Relaxed surfaces of Hg3Hf5N3 (R3m)

Miller indices refer to the conventional cell with roughly a = 3.2 Å, c = 58.6 Å. A slab's termination, or an adsorbate's site, needn't be the most stable one. Unless it was free, the lattice is the bulk crystal's, which may come from another functional.

A (0001) slab (5 Hf, 3 Hg and 3 N atoms, net moment 0.4 μB), relaxed in r2SCAN with the first 5 atoms held:
11
Lattice="3.2276 0 0 -1.6138 2.7952 0 0 0 32.1341" pbc="T T F"
Hf 1.614 0.932 12.43
N 0 1.863 13.697
Hf 0 0 15.027
Hg 0 1.863 17.414
Hf 1.614 0.932 19.819
Hg 0 0 7.471
Hf 0 1.863 9.846
N 0 0 11.165
N 0 0 21.042
Hf 0 1.863 22.285
Hg 1.614 0.932 24.642
